Relaxed surfaces of CdMg2Te3 (Imm2)

Miller indices refer to the conventional cell with roughly a = 4.6 Å, b = 13.7 Å, c = 6.5 Å. A slab's termination, or an adsorbate's site, needn't be the most stable one. Unless it was free, the lattice is the bulk crystal's, which may come from another functional.

A (010) slab (2 Cd, 4 Mg and 6 Te atoms), relaxed in r2SCAN+rVV10 with the first 4 atoms held:
12
Lattice="4.5787 0 0 0 6.4499 0 0 0 25.8078" pbc="T T F"
Te 2.289 4.859 11.736
Mg 0 6.446 11.757
Te 0 1.572 14.051
Cd 2.289 3.231 14.051
Te 2.289 4.672 6.997
Cd 0 5.993 7.784
Mg 2.289 3.28 9.392
Te 0 1.684 9.548
Te 2.289 4.906 16.332
Mg 0 0.058 16.424
Mg 2.289 2.797 18.086
Te 0 1.507 18.774

A (100) slab (5 Cd, 10 Mg and 15 Te atoms), relaxed in r2SCAN+rVV10:
30
Lattice="6.4499 0 0 0 13.7212 0 0 0 23.5374" pbc="T T F"
Te 1.676 2.314 7.014
Te 1.624 6.861 6.954
Te 1.676 11.407 7.014
Mg 0.338 4.58 7.704
Mg 0.338 9.141 7.704
Cd 0.381 0 7.764
Mg 3.079 2.301 9.397
Cd 3.043 6.861 9.375
Mg 3.079 11.42 9.397
Te 4.659 0 9.496
Te 4.719 4.561 9.498
Te 4.719 9.16 9.498
Cd 6.341 0 11.769
Te 1.544 2.318 11.769
Mg 6.322 4.569 11.769
Te 1.48 6.861 11.769
Mg 6.322 9.152 11.769
Te 1.544 11.403 11.769
Te 4.659 0 14.042
Te 4.719 4.561 14.04
Te 4.719 9.16 14.04
Mg 3.079 2.301 14.141
Mg 3.079 11.42 14.141
Cd 3.043 6.861 14.163
Cd 0.381 0 15.773
Mg 0.338 4.58 15.834
Mg 0.338 9.141 15.834
Te 1.676 2.314 16.523
Te 1.676 11.407 16.523
Te 1.624 6.861 16.583

A (010) slab (2 Cd, 4 Mg and 6 Te atoms), relaxed in r2SCAN+rVV10:
12
Lattice="4.5787 0 0 0 6.4499 0 0 0 25.8692" pbc="T T F"
Te 0 1.579 6.968
Mg 2.289 2.843 7.74
Cd 0 0.134 9.367
Te 2.289 4.906 9.553
Te 0 1.724 11.754
Mg 2.289 3.326 11.862
Mg 0 0.101 14.007
Te 2.289 4.949 14.116
Te 0 1.681 16.316
Cd 2.289 3.359 16.502
Mg 0 6.068 18.129
Te 2.289 4.804 18.902

A (132) slab (5 Cd, 10 Mg and 15 Te atoms), relaxed in r2SCAN+rVV10 with the first 6 atoms held:
30
Lattice="7.9189 0 0 -0.0207 11.2009 0 0 0 23.5742" pbc="T T F"
Mg 3.959 0.01 11.78
Te 3.925 2.795 11.788
Cd 6.593 3.737 11.791
Te 6.606 6.564 11.758
Mg 1.316 7.477 11.787
Te 1.319 10.262 11.816
Te 6.44 6.61 7.042
Te 1.205 10.352 6.98
Te 3.846 2.879 7.061
Mg 3.606 0.258 7.729
Mg 6.227 3.99 7.752
Cd 0.926 7.727 7.784
Mg 2.677 3.711 9.421
Mg 5.298 7.456 9.414
Cd 0.045 11.151 9.408
Te 0.042 2.793 9.499
Te 5.263 10.247 9.523
Te 2.675 6.505 9.564
Te 5.307 10.271 14.012
Te 0.044 2.779 14.078
Mg 2.676 3.729 14.146
Te 2.632 6.521 14.05
Cd 5.327 7.432 14.174
Mg 0.02 11.185 14.155
Cd 3.569 0.295 15.779
Mg 6.246 4.002 15.828
Mg 0.949 7.73 15.842
Te 3.842 2.935 16.525
Te 1.158 10.353 16.536
Te 6.5 6.605 16.581

A (001) slab (10 Cd, 20 Mg and 30 Te atoms), relaxed in r2SCAN+rVV10 with the first 30 atoms held:
60
Lattice="9.1574 0 0 0 13.7212 0 0 0 30.5153" pbc="T T F"
Te 2.289 0 11.992
Te 6.868 0 11.992
Te 2.289 4.546 12.053
Te 6.868 4.546 12.053
Te 2.289 9.175 12.053
Te 6.868 9.175 12.053
Mg 0 4.567 13.64
Mg 4.579 4.567 13.64
Mg 0 9.154 13.64
Mg 4.579 9.154 13.64
Cd 0 0 13.65
Cd 4.579 0 13.65
Te 0 6.861 15.217
Te 4.579 6.861 15.217
Te 0 2.314 15.278
Te 4.579 2.314 15.278
Te 0 11.407 15.278
Te 4.579 11.407 15.278
Mg 2.289 2.293 16.865
Mg 6.868 2.293 16.865
Cd 2.289 6.861 16.875
Cd 6.868 6.861 16.875
Mg 2.289 11.428 16.865
Mg 6.868 11.428 16.865
Te 2.289 0 18.442
Te 6.868 0 18.442
Te 2.289 4.546 18.503
Te 6.868 4.546 18.503
Te 2.289 9.175 18.503
Te 6.868 9.175 18.503
Te 2.139 6.861 7.846
Te 7.01 6.861 7.845
Mg 9.153 5.097 8.131
Mg 9.153 8.624 8.131
Cd 4.578 0 8.724
Te -0.001 2.442 8.686
Te -0.001 11.279 8.686
Te 4.578 2.635 8.769
Te 4.578 11.086 8.769
Mg 2.234 2.323 10.307
Mg 6.922 2.324 10.308
Mg 2.234 11.399 10.307
Mg 6.922 11.398 10.308
Cd 2.299 6.861 10.543
Cd 6.853 6.861 10.543
Mg 0.055 4.583 20.161
Mg 4.524 4.585 20.16
Mg 0.055 9.138 20.161
Mg 4.524 9.136 20.16
Cd 0.347 0 20.409
Cd 4.244 0 20.397
Mg 6.863 2.151 20.624
Mg 6.863 11.571 20.624
Te 0.08 2.372 21.82
Te 4.484 2.371 21.815
Te 4.908 6.861 21.754
Te 8.831 6.861 21.754
Te 0.08 11.349 21.82
Te 4.484 11.35 21.815
Cd 2.291 6.861 21.915
